Relaxed structures: Sb3Ti on amorphous Al2O3

The learned potential PET-MAD made the oxide and the electrode by melting and quenching. DFT then relaxed the atoms toward forces of 0.1 eV/Å.

A periodic stack of oxide and electrode (Al58O87Sb35Ti11), relaxed in r2SCAN:
191
Lattice="10.5 0 0 0 10.5 0 0 0 28.3507" pbc="T T T"
Al 1.526 3.354 0.235
O 8.918 6.057 0.279
O 0.677 6.943 0.255
O 3.316 2.89 0.439
O 8.738 8.608 0.409
O 4.265 -0.001 0.474
O 6.325 7.034 0.532
Al 8.51 10.463 0.517
Al 4.597 1.658 0.565
O 0.065 4.2 1.047
O 1.064 1.723 1.084
Al 4.991 6.043 1.131
O 1.77 9.419 1.219
O 3.378 6.653 1.417
Al 7.37 8.117 1.408
Al 10.308 5.904 1.558
Al 9.261 2.846 1.744
O 7.124 9.799 1.741
O 9.189 1.016 1.788
O 5.688 1.674 1.972
O 7.784 3.703 2.398
O 5.644 5.22 2.507
Al 0.359 1.095 2.615
O 0.964 6.483 2.813
Al 6.293 0.24 2.893
Al 1.83 9.581 2.9
Al 2.66 6.695 3.014
O 7.178 7.307 2.974
Al 6.423 2.814 3.114
Al 7.476 5.418 3.062
O 9.219 5.821 3.111
O 10.293 2.642 3.319
O 2.129 0.763 3.43
O 0.089 9.918 3.373
O 2.614 8.293 3.814
O 3.128 5.26 3.883
O 7.093 1.384 4.023
O 5.019 3.22 4.079
O 5.58 9.573 4.082
Al 4.933 5.024 4.21
Al 10.454 6.359 4.279
Al 6.288 7.914 4.344
O 6.896 4.884 4.664
O 5.02 6.776 4.777
Al 10.485 3.217 4.972
Al 10.339 9.595 5.076
Al 2.253 1.074 5.171
O 0.572 4.936 5.16
O 0.23 7.852 5.222
Al 2.385 4.926 5.505
O 1.484 2.562 5.579
Al 2.17 8.336 5.602
O 3.99 1.156 5.691
Al 7.67 1.424 5.726
O 8.883 2.876 5.709
Al 4.951 10.155 5.721
Al 4.793 2.788 5.78
O 7.321 7.983 5.755
O 1.467 10.026 5.759
O 8.953 10.389 5.835
Al 7.609 4.117 6.116
O 3.918 4.269 6.113
O 2.588 6.653 6.171
O 3.902 8.828 6.208
O 6.47 2.735 6.374
Al 4.326 7.07 6.436
O 6.506 0.075 6.453
Al 7.782 9.395 6.752
O 8.085 5.391 7.13
Al 7.219 6.851 7.277
O 5.532 6.729 7.558
O 7.956 8.292 8.107
Sb 8.12 0.93 9.464
Sb 1.933 5.507 9.627
Sb 5.348 0.333 9.817
Sb 3.322 8.037 9.827
Ti 8.204 8.731 10.001
Sb 1.862 1.143 10.163
Sb 0.386 9.049 10.204
Sb 10.098 2.873 10.405
Sb 9.665 6.266 10.7
Sb 6.082 7.082 10.739
Sb 6.734 4.4 11.566
Ti 9.799 0.497 12.072
Ti 1.863 7.072 12.149
Sb 2.551 4.343 12.181
Ti 4.518 8.713 12.322
Sb 4.441 0.909 12.481
Sb 7.472 9.222 12.808
Ti 1.731 1.872 12.854
Ti 9.62 4.294 12.856
Ti 9.942 8.076 12.856
Sb 7.657 1.939 13.157
Sb 1.718 9.591 13.313
Ti 5.096 3.272 13.572
Sb 4.147 6.384 13.789
Sb 7.465 5.267 14.312
Sb 0.551 6.016 14.559
Sb 10.159 2.136 14.695
Sb 2.8 2.829 15.354
Sb 5.077 8.897 15.361
Ti 2.409 7.829 15.522
Sb 5.308 1.453 15.735
Sb 9.61 8.404 15.715
Ti 7.663 2.923 15.94
Ti 5.529 6.012 16.244
Sb 1.312 10.293 16.518
Sb 3.02 5.196 17.169
Sb 8.137 0.691 17.671
Sb 9.222 4.436 17.788
Sb 7.981 7.232 17.802
Sb 4.39 7.913 18
Sb 6.408 4.304 18.222
Sb 1.414 7.632 18.28
Sb 5.603 1.559 18.722
Sb 1.687 10.37 19.335
Sb 0.309 3.395 19.98
Sb 9.624 0.835 20.116
O 6.007 1.659 20.948
O 2.29 6.115 20.972
O 9.902 7.508 20.978
O 5.121 4.541 21.501
Al 0.85 6.834 21.65
O 6.988 6.983 21.697
O 7.664 4.053 21.84
Al 3.679 5.569 21.847
O 7.388 9.331 21.768
Al 8.533 7.949 21.901
Al 6.685 0.387 21.972
Al 6.569 5.383 22.136
Al 6.086 2.956 22.175
Al 9.441 4.128 22.239
Al 5.861 8.308 22.473
O 4.309 7.206 22.578
O 0.14 5.449 22.699
O 5.184 10.059 22.661
O 1.463 7.957 22.937
O 7.262 1.607 23.096
O 2.971 4.729 23.262
O 4.819 2.429 23.541
O 9.117 7.861 23.633
O 9.421 3.388 23.805
O 6.244 5.068 23.814
Al 4.452 0.592 23.864
Al 2.977 7.489 23.896
Al 1.327 5.107 23.981
O 6.459 7.984 24.094
Al 3.121 3.115 24.19
O 2.803 1.166 24.27
Al 8.294 2.219 24.36
Al 0.263 7.903 24.427
O 1.426 3.479 24.61
Al 5.857 6.437 24.72
O 3.288 9.089 24.828
O 1.528 6.621 24.892
O 0.501 9.664 24.95
Al 8.011 7.97 25.08
O 4.209 6.761 25.203
Al 2.093 10.356 25.235
O 9.602 1.485 25.342
O 5.318 0.676 25.415
O 7.949 9.729 25.54
Al 5.419 2.455 25.567
O 7.16 2.597 25.649
Al 0.045 3.062 25.605
O 3.981 3.471 25.734
Al 9.589 10.302 25.876
O 7.096 6.661 26.023
O 9.632 7.809 26.076
Al 4.182 8.217 26.159
O 9.916 4.519 26.296
Al 6.475 10.246 26.433
O 5.587 8.857 26.815
O 2.131 0.041 27.009
O 0.984 2.497 27.071
Al 3.9 3.955 27.449
O 5.425 2.524 27.538
Al 7.266 2.554 27.483
O 7.314 4.381 27.547
Al 6.628 5.928 27.507
O 3.05 7.998 27.485
O 9.918 -0.001 27.604
O 7.283 0.693 27.716
Al 9.094 4.453 27.776
O 2.331 4.87 27.8
Al 9.703 7.481 27.789
Al 0.849 0.946 27.879
O 4.919 5.348 27.857
Al 2.332 6.568 28.227
O 8.821 2.762 28.346
Al 2.929 9.589 28.325

A periodic stack of oxide and electrode (Al58O87Sb35Ti11), relaxed in r2SCAN:
191
Lattice="10.5 0 0 0 10.5 0 0 0 28.2944" pbc="T T T"
O 10.066 0.91 0.104
O 2.615 1.842 0.318
O 7.335 2.458 0.312
O 7.008 7.544 0.485
O 2.372 9.886 0.606
Al 2.358 7.995 0.691
Al 8.431 1.17 0.903
O 4.268 8.06 0.899
Al 0.497 9.984 0.931
O 5.318 3.683 1.033
Al 7.145 4.166 1.115
O 0.509 3.185 1.206
Al 1.613 4.69 1.295
O 2.436 6.376 1.496
Al 2.599 0.84 1.727
O 0.76 8.319 1.676
O 0.06 5.404 1.968
Al 7.367 7.252 2.222
O 6.832 5.594 2.269
Al 9.908 3.81 2.423
O 1.034 0.488 2.478
O 8.801 0.701 2.518
Al 4.352 3.376 2.462
O 8.179 3.644 2.452
Al 4.654 8.284 2.595
O 2.842 4.271 2.666
Al 0.162 7.006 2.673
O 3.876 1.641 2.765
O 8.94 7.37 3.035
O 6.361 8.536 2.965
Al 2.854 5.983 3.154
Al 10.178 1.027 3.518
O 3.822 9.549 3.513
O 4.306 6.839 3.566
O 10.29 2.801 3.84
O 5.366 3.832 3.846
Al 7.231 4.578 3.848
O 1.403 6.582 3.93
Al 4.385 0.661 4.122
O 9.111 5.172 4.529
O 6.12 0.502 4.584
Al 6.553 9.27 4.613
O 6.902 6.212 4.792
Al 8.612 6.895 4.832
O 7.68 3.185 5.081
O 10.056 0.291 5.152
Al 9.427 3.593 5.199
Al 5.245 6.671 5.164
O 8.037 8.688 5.221
Al 4.432 3.845 5.406
Al 3.506 9.07 5.391
O 5.199 8.443 5.486
O 3.471 0.336 5.618
O 2.872 3.015 5.578
O 10.132 7.549 5.635
Al 6.77 1.828 5.728
Al 1.238 6.744 5.725
O 4.362 5.451 5.932
Al 9.583 9.213 5.912
O 2.363 8.03 6.014
O 5.176 2.418 6.183
O 1.181 5.16 6.407
O 10.327 2.763 6.49
Al 1.511 3.499 6.666
Al 3.573 1.702 6.803
O 7.857 1.139 6.897
Al 9.668 1.122 6.866
O 9.652 9.947 7.488
O 2.276 2.374 7.861
Sb 7.053 7.934 8.369
Sb 9.437 6.292 8.68
Ti 7.863 0.223 8.843
Sb 4.87 0.531 8.914
Sb 6.542 2.923 9.117
Sb 10.048 1.778 9.893
Ti 2.607 2.317 9.891
Sb 2.108 4.992 10.037
Sb 3.04 8.661 10.056
Sb 10.041 9.369 10.137
Sb 5.315 6.769 10.33
Ti 0.68 7.076 11.02
Sb 8.864 4.923 11.071
Ti 7.972 7.646 11.104
Sb 6.603 10.09 11.421
Sb 4.933 3.118 11.483
Ti 7.724 2.321 11.568
Ti 3.884 0.488 11.691
Ti 6.477 5.302 12.44
Sb 1.442 1.662 12.505
Sb 2.621 8.634 12.834
Sb 1.45 4.951 12.856
Sb 10.079 8.876 13.017
Ti 9.528 6.242 13.718
Sb 7.744 0.704 13.946
Sb 8.504 3.751 13.86
Sb 7.008 7.505 13.908
Sb 4.286 5.158 14.046
Ti 5.883 2.822 14.233
Sb 3.635 1.419 14.518
Sb 0.041 1.293 15.608
Ti 6.883 5.198 15.782
Sb 1.349 3.875 16.044
Sb 0.054 7.758 16.032
Sb 2.367 10.126 16.318
Ti 4.283 3.571 16.547
Sb 4.521 6.794 16.476
Sb 8.12 9.214 16.53
Sb 6.891 2.563 16.755
Sb 9.418 5.375 17.058
Sb 9.009 1.054 18.029
Sb 6.989 6.953 18.154
Sb 3.716 1.192 18.283
Sb 1.746 3.145 18.735
Sb 3.612 5.399 18.865
Sb 6.201 4.217 18.97
Al 3.524 0.608 21.104
O 4.859 1.895 21.23
O 7.977 8.535 21.253
O 7.768 0.989 21.376
O 2.372 9.853 21.352
O 10.197 3.43 21.635
O 10.183 0.664 21.674
O 2.472 2.067 21.749
O 4.849 4.517 21.719
Al 9.14 2.084 21.88
Al 8.809 9.922 21.871
O 4.991 10.061 21.869
Al 6.118 0.958 21.994
Al 3.919 3.118 22.12
Al 0.961 10.099 22.248
Al 7.581 7.255 22.291
Al 1.242 3.197 22.37
O 5.746 7.242 22.356
O 7.513 5.395 22.622
O 10.287 8.831 22.602
O 2.428 4.452 22.742
Al 5.714 5.521 22.724
Al 4.867 8.675 22.898
O 8.572 2.611 23.542
O 8.44 10.187 23.637
O 6.295 1.465 23.656
Al 8.431 4.38 23.794
O 8.168 7.535 23.937
O 1.301 0.022 24.017
O 4.156 2.973 23.959
O 3.445 8.63 24.012
O 0.906 2.765 24.125
Al 3.445 4.572 24.153
Al 9.472 8.756 24.197
O 4.999 5.46 24.396
O 5.814 9.027 24.392
Al 7.934 1.154 24.523
O 9.841 5.002 24.679
Al 1.95 9.092 24.814
Al 5.285 2.03 25.018
Al 0.653 1.298 25.051
O 0.474 8.181 25.129
Al 0.761 4.151 25.185
Al 7.113 8.193 25.198
O 7.528 4.488 25.373
Al 4.398 9.489 25.426
O 2.319 5.013 25.454
O 4.225 0.757 25.631
O 9.525 0.905 25.63
O 6.817 1.168 25.981
Al 5.881 5.114 25.953
O 8.49 8.96 25.975
O 6.712 6.824 26.313
O 2.795 9.475 26.324
O 5.321 3.402 26.409
Al 9.022 4.694 26.43
O 1.624 1.541 26.482
O 10.443 3.627 26.717
Al 0.297 7.668 26.801
O 5.492 9.038 26.866
O 9.559 6.432 26.988
Al 9.228 10.283 27.025
Al 2.823 5.635 27.073
O 4.553 6.057 27.148
Al 3.091 0.666 27.175
Al 6.29 0.082 27.269
O 1.882 7.134 27.418
Al 7.951 6.701 27.589
O 10.421 9.112 27.702
Al 5.371 7.54 27.838
Al 1.098 2.645 27.882
O 7.823 4.962 27.938
Al 5.637 2.578 27.963
O 2.17 4.32 27.983
O 4.964 0.952 28.062
O 7.78 10.359 28.158

A periodic stack of oxide and electrode (Al58O87Sb35Ti11), relaxed in r2SCAN:
191
Lattice="10.5 0 0 0 10.5 0 0 0 28.5549" pbc="T T T"
O 8.911 8.5 0.064
O 6.559 0.105 0.407
O 0.733 10.488 0.362
O 8.773 1.825 0.48
O 6.315 7.5 0.469
Al 7.219 8.959 0.695
Al 7.058 5.955 0.757
Al 9.983 7.283 0.827
Al 10.28 1.186 1.097
Al 3.993 6.076 1.37
Al 2.871 1.571 1.532
O 5.577 5.13 1.49
Al 2.456 8.835 1.54
O 8.608 6.47 1.682
Al 7.635 0.96 1.786
O 0.981 7.709 1.812
O 1.162 1.985 2.08
O 3.819 2.92 2.129
O 6.6 2.238 2.32
O 3.753 7.708 2.264
O 2.909 10.438 2.305
O 2.708 5.299 2.393
O 7.505 9.627 2.359
Al 5.542 3.565 2.491
O 9.398 0.847 2.63
Al 1.529 6.458 3.059
Al 8.776 6.028 3.358
Al 3.077 3.817 3.509
O 0.025 5.618 3.5
Al 0.219 1.439 3.583
O 7.758 4.691 3.792
O 4.756 4.309 3.954
Al 7.389 8.982 3.96
Al 2.876 0.316 4.057
Al 4.108 7.849 4.099
O 8.604 7.628 4.19
O 5.971 7.965 4.289
O 3.2 2.019 4.445
O 2.208 7.452 4.357
O 1.139 0.163 4.478
O 10.32 2.765 4.606
O 3.884 9.56 4.714
O 1.988 4.511 4.771
Al 0.203 4.493 4.94
O 7.398 10.281 5.235
Al 7.798 4.401 5.518
O 4.347 6.642 5.521
O 5.925 2.5 5.613
Al 4.888 4.941 5.564
O 9.312 5.485 5.758
Al 4.243 2.227 5.928
Al 9.114 7.282 5.866
Al 6.008 7.265 6.009
O 6.482 5.444 6.135
Al 1.757 7.527 6.082
O 0.062 8.254 6.056
Al 0.723 9.95 6.115
Al 7.195 1.479 6.18
O 8.372 2.854 6.298
Al 10.092 2.367 6.403
O 3.831 3.885 6.544
Al 3.925 9.732 6.53
Al 2.174 4.514 6.625
O 7.662 7.888 6.669
O 2.252 9.135 6.703
O 10.346 0.732 6.803
O 0.629 3.711 6.775
O 3.88 0.879 6.89
O 5.371 8.787 6.903
Al 7.002 9.547 6.889
O 1.898 6.148 7.045
O 7.127 0.559 7.649
Sb 5.21 6.419 9.335
Sb 9.78 6.692 9.284
Sb 3.073 4.526 9.688
Sb 3.273 8.491 9.913
Sb 8.992 9.38 9.989
Sb 9.28 2.094 10.879
Sb 1.532 6.525 11.079
Sb 1.874 1.109 11.223
Sb 6.417 1.64 11.156
Sb 8.939 5.065 11.491
Sb 6.697 9.21 11.818
Sb 6.21 5.911 11.942
Sb 4.312 3.6 12.059
Sb 10.481 9.514 12.487
Sb 3.625 9.541 12.618
Ti 8.07 0.857 13.43
Ti 0.247 1.658 13.477
Ti 3.096 1.816 13.698
Sb 8.376 3.652 14.143
Sb 1.304 4.043 14.229
Sb 5.602 1.219 14.469
Sb 3.244 6.397 14.525
Sb 7.896 8.508 14.566
Sb 1.874 10.274 15.065
Sb 0.055 6.958 15.418
Sb 5.04 8.565 15.671
Sb 9.355 1.376 15.929
Ti 1.578 2.249 16.385
Sb 4.067 3.358 16.363
Ti 7.057 0.016 16.489
Ti 6.894 3.026 16.53
Ti 9.74 4.283 16.459
Sb 7.366 5.813 16.507
Ti 1.917 5.203 16.735
Ti 4.188 0.589 16.835
Ti 4.662 5.989 16.851
Sb 0.505 8.217 17.926
Sb 1.635 0.434 18.485
Sb 4.737 8.653 18.484
Sb 8.121 9.029 18.643
Ti 9.274 1.412 18.794
Sb 6.231 1.463 18.764
Sb 0.949 3.502 18.792
Sb 8.561 4.096 18.986
Sb 5.684 4.619 18.979
Sb 2.594 6.67 19.046
O 9.361 0.995 20.62
Al 8.738 9.791 21.231
O 10.443 9.175 21.578
Al 8.365 2.018 21.733
O 7.129 3.246 21.94
O 7.01 5.847 21.862
O 2.896 9.865 21.905
O 5.022 1.198 22.001
O 3.51 6.532 22.002
O 1.522 1.554 22.084
O 5.468 8.69 22.069
O 7.63 0.405 22.179
O 9.82 5.952 22.169
Al 1.196 10.235 22.237
O 3.827 3.451 22.264
Al 3.669 8.261 22.327
O 8.241 8.34 22.292
Al 3.29 1.302 22.385
O 9.548 3.186 22.37
Al 8.344 4.812 22.365
Al 5.5 2.892 22.469
Al 6.713 7.412 22.452
Al 9.902 7.673 22.463
Al 5.997 10.335 22.601
Al 3.152 5.032 22.844
Al 0.705 2.944 22.927
O 1.409 4.581 23.186
Al 0.008 5.617 23.974
O 0.376 7.403 23.96
O 3.284 8.106 24.046
O 0.959 10.04 23.953
O 3.262 1.21 24.159
O 5.669 2.739 24.228
O 8.614 5.198 24.151
O 6.283 7.181 24.197
O 5.702 10.348 24.307
O 4.038 5.296 24.447
O 0.698 2.348 24.586
Al 4.517 7.022 24.762
Al 1.727 0.785 25.008
Al 1.535 8.476 24.992
Al 4.811 1.34 25.069
Al 7.405 6.071 25.141
Al 5.072 4.055 25.305
O 0.347 5.095 25.743
O 6.248 5.102 25.937
Al 5.918 9.446 25.854
O 2.363 9.839 25.958
O 4.114 2.809 26.11
Al 0.536 3.213 26.158
O 2.205 7.115 26.201
O 8.598 6.713 26.323
O 4.837 8.011 26.258
O 7.533 9.241 26.331
O 0.126 8.918 26.493
O 5.125 0.373 26.569
O 1.468 1.556 26.718
Al 8.961 8.436 26.796
O 9.447 3.428 26.924
Al 9.392 5.281 27.095
Al 1.656 5.734 27.197
Al 2.885 2.512 27.267
O 1.874 3.951 27.319
Al 3.443 7.769 27.31
Al 1.358 9.897 27.412
O 6.43 2.601 27.731
Al 8.04 3.075 27.991
Al 5.515 1.202 28.053
O 0.132 6.129 28.16
O 8.017 4.857 28.305
O 3.273 6.269 28.307
O 2.696 8.95 28.371
O 3.683 1.549 28.519

A periodic stack of oxide and electrode (Al58O87Sb35Ti11), relaxed in r2SCAN:
191
Lattice="10.5 0 0 0 10.5 0 0 0 28.0095" pbc="T T T"
Al 4.32 1.637 0.002
O 8.856 5.393 0.145
O 7.907 2.767 0.155
O 8.156 0 0.255
Al 4.824 4.766 0.514
Al 7.596 6.629 0.683
O 5.245 2.989 0.751
O 5.84 6.129 0.796
O 3.099 4.915 0.981
O 4.465 0.343 1.186
O 3.679 8.107 1.158
Al 2.039 7.189 1.274
Al 0.705 1.701 1.409
O 0.586 5.965 1.353
Al 2.848 9.769 1.355
Al 6.851 2.819 1.61
O 7.003 8.145 1.625
Al 8.471 0.253 1.927
O 1.508 3.116 1.949
Al 5.273 7.671 1.921
O 1.391 8.735 2.02
O 2.059 0.724 2.072
O 6.947 1.143 2.401
O 9.776 1.397 2.428
O 8.299 6.259 2.402
Al 2.064 4.719 2.535
O 9.183 9.333 2.623
Al 5.339 0.397 2.709
O 6.717 4.05 2.786
Al 9.998 5.867 2.778
O 2.513 6.446 2.895
Al 8.158 7.972 3
O 5.257 9.197 3.106
Al 2.675 2.112 3.155
O 5.172 6.626 3.455
Al 0.388 8.82 3.526
O 3.262 3.794 3.559
O 4.274 1.371 3.727
O 0.52 4.79 3.722
Al 6.442 5.386 3.864
O 9.87 7.324 3.882
Al 10.282 1.287 4.126
O 1.435 1.815 4.406
Al 3.299 6.953 4.382
O 7.437 8.026 4.656
Al 5.799 8.774 4.748
O 10.44 10.119 4.685
O 1.781 8.188 4.843
O 8.949 1.904 5.084
O 7.86 5.455 5.109
Al 3.872 4.176 5.18
O 5.537 4.704 5.322
O 6.016 10.478 5.292
Al 0.991 4.851 5.434
O 4.269 8.148 5.434
Al 4.665 1.338 5.521
O 2.724 5.536 5.453
Al 8.896 6.942 5.49
Al 7.417 1.048 5.798
O 6.237 2.336 5.899
Al 7.081 3.976 6.02
O 3.191 0.326 6.091
O 3.524 2.713 6.075
Al 2.916 9.107 6.109
Al 1.92 1.8 6.152
O 10.497 6.087 6.151
O 0.808 3.381 6.365
Al 0.815 7.617 6.42
Al 9.856 10.105 6.433
O 9.693 8.34 6.462
Al 9.752 2.507 6.733
O 0.402 1.022 6.888
O 8.352 0.244 6.958
O 8.376 3.511 7.08
O 1.96 8.437 7.373
Sb 7.453 6.539 9.188
Sb 5.641 10.263 9.419
Sb 4.771 7.48 9.491
Sb 7.173 3.513 9.857
Sb 2.607 0.468 9.954
Sb 8.401 9.389 10.023
Sb 9.987 3.176 10.053
Sb 1.319 8.606 10.645
Ti 6.449 7.981 11.648
Sb 9.689 1.208 12.035
Sb 8.921 6.496 12.004
Sb 4.819 0.685 12.123
Sb 5.079 5.497 12.307
Ti 9.691 9.076 12.503
Ti 2.057 0.009 12.68
Sb 6.864 3.267 12.715
Sb 1.714 3.03 12.768
Ti 9.62 4.041 12.803
Sb 1.362 5.979 12.896
Sb 4.197 8.626 13.243
Sb 7.61 8.51 14.238
Ti 7.305 5.718 14.331
Ti 0.043 1.644 14.7
Sb 3.111 1.731 14.92
Ti 10.111 6.656 14.939
Sb 0.486 9.416 14.896
Sb 4.354 5.523 15.116
Ti 2.364 7.508 15.056
Ti 1.681 4.298 15.476
Sb 9.402 4.025 15.555
Sb 6.198 3.545 15.858
Ti 5.338 8.019 15.852
Sb 5.591 0.269 16.217
Sb 8.56 0.822 16.637
Sb 7.823 6.812 17.025
Sb 1.402 1.448 17.155
Sb 1.265 6.66 17.358
Sb 3.114 8.978 17.451
Sb 1.937 3.975 18.383
Ti 9.727 5.266 18.369
Sb 8.966 9.082 18.433
Sb 5.808 3.783 18.674
Sb 5.078 7.333 18.719
Sb 8.565 2.808 18.785
Sb 4.914 0.988 18.867
Sb 6.579 9.463 20.003
O 9.63 5.639 20.26
O 0.008 0.214 21.067
Al 9.124 4.3 21.37
Al 10.34 6.866 21.404
O 1.297 7.933 21.481
O 2.935 10.442 21.545
Al 1.297 9.734 21.597
O 7.429 4.138 21.724
O 10.254 2.999 21.812
Al 9.54 1.306 21.949
O 5.005 2.575 22.032
O 9.088 7.863 22.011
Al 3.601 1.437 22.104
O 1.069 5.567 22.096
O 7.815 1.459 22.163
O 2.637 2.947 22.406
O 6.348 6.906 22.384
Al 1.144 3.826 22.544
Al 6.689 2.732 22.599
Al 2.207 6.842 22.728
O 9.198 5.282 22.945
O 3.625 5.57 22.915
Al 4.157 3.882 22.995
Al 7.359 5.502 23.015
O 3.619 8.01 22.951
Al 7.67 8.086 22.957
Al 4.864 6.816 23.341
O 1.431 9.835 23.42
Al 3.193 9.599 23.571
O 4.021 0.654 23.717
O 9.572 0.784 23.707
O 6.003 4.471 23.65
O 7.12 9.518 23.67
Al 7.79 0.552 24.078
O 0.756 4.113 24.239
O 6.559 1.883 24.27
Al 10.347 5.704 24.297
O 7.851 6.835 24.306
O 1.174 7.011 24.365
Al 0.431 0.177 24.551
O 4.205 3.288 24.707
Al 4.914 1.674 24.835
O 5.258 6.511 25.073
O 3.161 8.96 25.321
O 1.155 1.598 25.412
Al 5.251 4.675 25.396
Al 0.389 3.21 25.682
Al 6.945 6.73 25.781
Al 1.568 8.131 25.806
O 8.079 0.253 25.906
O 9.713 5.501 25.91
O 0.627 9.667 25.983
O 9.219 2.84 26.1
O 6.867 4.926 26.258
O 4.704 0.948 26.418
Al 4.17 9.676 26.591
Al 1.463 0.65 26.91
Al 8.367 4.209 26.913
O 4.201 4.543 26.864
O 5.717 9.05 26.853
Al 7.394 9.44 27.02
O 1.025 4.219 27.051
O 7.777 7.625 27.094
Al 8.75 1.397 27.186
O 1.373 7.147 27.32
Al 0.091 5.781 27.513
O 2.682 2.168 27.631
Al 2.64 3.934 27.558
O 2.674 10.031 27.593
O 0.06 1.227 27.861

A periodic stack of oxide and electrode (Al58O87Sb35Ti11), relaxed in r2SCAN:
191
Lattice="10.5 0 0 0 10.5 0 0 0 27.414" pbc="T T T"
O 7.606 8.328 0.133
Al 9.944 3.259 0.406
O 1.972 5.845 0.519
O 6.99 5.597 0.71
Al 0.322 6.288 0.668
O 1.23 3.131 1.049
O 4.333 1.656 1.179
O 9.148 1.827 1.214
O 4.187 4.547 1.216
O 9.905 4.866 1.314
O 6.751 0.147 1.434
O 6.592 3.13 1.37
O 2.558 9.53 1.37
Al 10.023 0.287 1.547
Al 4.971 10.358 1.457
Al 7.478 1.685 1.774
Al 7.324 8.943 1.791
O 0.346 7.65 1.877
Al 4.931 3.107 1.992
Al 2.857 5.46 1.954
O 5.54 8.582 1.976
O 0.932 0.952 2.295
Al 1.883 8.288 2.427
O 9.028 9.544 2.367
Al 7.039 5.828 2.467
O 3.134 7.094 2.674
O 7.838 7.401 2.687
Al 1.401 2.777 2.784
Al 2.501 0.287 2.866
Al 9.633 4.64 3.059
Al 9.501 7.83 3.145
O 4.284 0 3.157
Al 4.773 7.57 3.191
O 2.184 4.53 3.31
O 7.914 4.53 3.3
O 5.542 5.994 3.389
O 7.491 1.778 3.491
O 2.651 1.892 3.68
O 10.4 3.188 3.683
O 5.365 3.336 3.688
O 9.999 6.148 3.733
O 1.683 9.424 3.805
Al 7.159 3.344 4.408
O 4.751 8.461 4.745
Al 4.883 4.658 4.791
O 9.947 8.259 4.847
Al 4.991 10.241 4.759
O 9.751 0.517 4.912
Al 7.996 0.874 4.92
Al 2.329 5.003 5.125
Al 0.41 9.677 5.117
Al 10.156 2.27 5.233
O 6.588 0.005 5.29
O 3.794 6.045 5.265
Al 2.812 2.08 5.433
Al 10.096 6.537 5.473
O 8.42 2.568 5.561
O 3.488 3.685 5.585
O 6.402 4.448 5.684
O 3.708 0.51 5.881
O 1.061 5.774 5.915
O 1.187 2.257 5.98
Al 4.489 7.391 6.123
O 8.676 6.099 6.272
O 1.25 9.722 6.603
Al 7.157 5.62 6.781
Al 2.893 9.743 6.832
O 5.869 6.825 7.021
O 3.798 8.403 7.359
Sb 7.949 2.365 8.848
Sb 9.089 9.712 8.818
Sb 0.084 3.386 8.905
Ti 5.411 7.363 8.899
Sb 7.438 5.372 9.427
Sb 6.198 9.899 9.426
Sb 4.322 3.308 9.813
Sb 10.287 7.264 9.947
Sb 3.297 5.887 10.063
Sb 0.133 1.105 10.659
Ti 7.606 7.91 10.887
Ti 7.866 0.737 11.174
Ti 8.674 3.553 11.36
Ti 5.751 5.453 11.493
Sb 4.766 8.297 11.548
Sb 0.83 4.332 11.724
Sb 2.718 2.049 11.924
Sb 1.149 8.795 12.077
Sb 6.052 2.639 12.176
Sb 8.318 5.95 12.891
Sb 8.806 9.308 12.912
Ti 6.416 7.786 13.733
Sb 8.525 2.098 13.82
Sb 4.349 5.901 13.833
Ti 3.104 8.356 14.07
Sb 0.956 6.671 14.217
Ti 6.636 4.319 14.396
Ti 10.092 4.328 14.463
Sb 1.988 2.89 14.636
Sb 5.182 10.164 14.581
Ti 7.798 10.342 15.23
Sb 1.526 10.495 15.163
Ti 8.973 6.329 15.785
Sb 4.56 3.382 16.122
Sb 6.394 6.752 16.206
Sb 9.854 8.814 16.528
Sb 8.37 3.581 16.611
Sb 2.736 7.438 16.876
Sb 0.912 4.965 17.113
Sb 5.766 9.906 17.487
Sb 8.421 0.777 17.751
Sb 1.603 1.073 17.866
Sb 4.559 5.577 18.037
Sb 4.373 1.654 18.454
Sb 9.002 5.694 18.507
Sb 1.185 8.896 18.768
O 2.46 3.703 20.325
O 3.686 8.491 20.473
Al 8.502 4.321 20.946
O 6.694 10.073 20.904
O 6.86 4.87 20.952
O 9.272 8.176 21.032
O 8.154 2.512 21.152
Al 1.527 2.567 21.217
Al 2.336 5.184 21.162
O 1.45 6.746 21.194
O 6.171 7.628 21.21
Al 5.127 9.141 21.16
O 10.461 3.475 21.328
Al 7.676 8.612 21.424
O 0.523 1.056 21.494
Al 5.728 5.949 21.592
Al 7.06 1.174 21.686
O 3.911 5.82 21.77
Al 2.799 7.861 21.824
Al 10.287 7.095 21.893
Al 9.574 1.928 22.086
O 9.411 5.536 22.063
O 2.614 1.773 22.54
O 5.675 1.782 22.452
O 1.786 9.173 22.471
O 8.515 0.539 22.649
O 4.558 9.697 22.688
Al 1.521 0.355 22.765
O 1.786 4.705 22.868
Al 0.014 4.446 23.014
O 7.596 8.525 23.204
Al 4.21 2.098 23.274
O 6.038 5.89 23.415
O 10.027 2.804 23.603
Al 3.285 5.351 23.603
O 2.937 7.288 23.611
O 4.405 3.837 23.693
O 0.13 7.402 23.69
Al 6.608 7.413 24.119
Al 1.492 8.525 24.142
Al 8.348 9.977 24.098
Al 6.032 4.309 24.295
Al 5.115 10.032 24.265
O 7.451 3.216 24.395
O 0.846 10.398 24.375
O 6.739 0.055 24.649
O 9.845 5.065 24.662
O 4.282 1.064 24.792
O 5.24 8.299 24.832
Al 9.465 6.809 25.002
Al 9.251 3.413 25.086
Al 7.25 1.619 25.226
O 9.157 8.82 25.16
O 8.927 1.037 25.313
O 3.301 5.643 25.35
O 7.591 6.715 25.418
Al 3.803 7.38 25.457
Al 0.134 0.709 25.842
O 2.453 8.583 25.783
O 5.762 4.596 26.042
O 0.252 2.646 26.216
O 6.248 2.107 26.541
O 3.473 3.123 26.504
Al 4.548 1.585 26.606
O 1.87 0.81 26.665
O 8.563 3.665 26.74
O 10.04 7.078 26.731
Al 4.114 4.94 26.773
O 4.803 6.82 26.909
Al 9.202 8.674 26.866
Al 1.908 2.548 26.959
Al 6.608 6.892 26.968
Al 2.735 9.827 27.033
O 4.446 10.265 27.086
Al 6.891 3.903 27.226
O 10.158 10.1 27.314
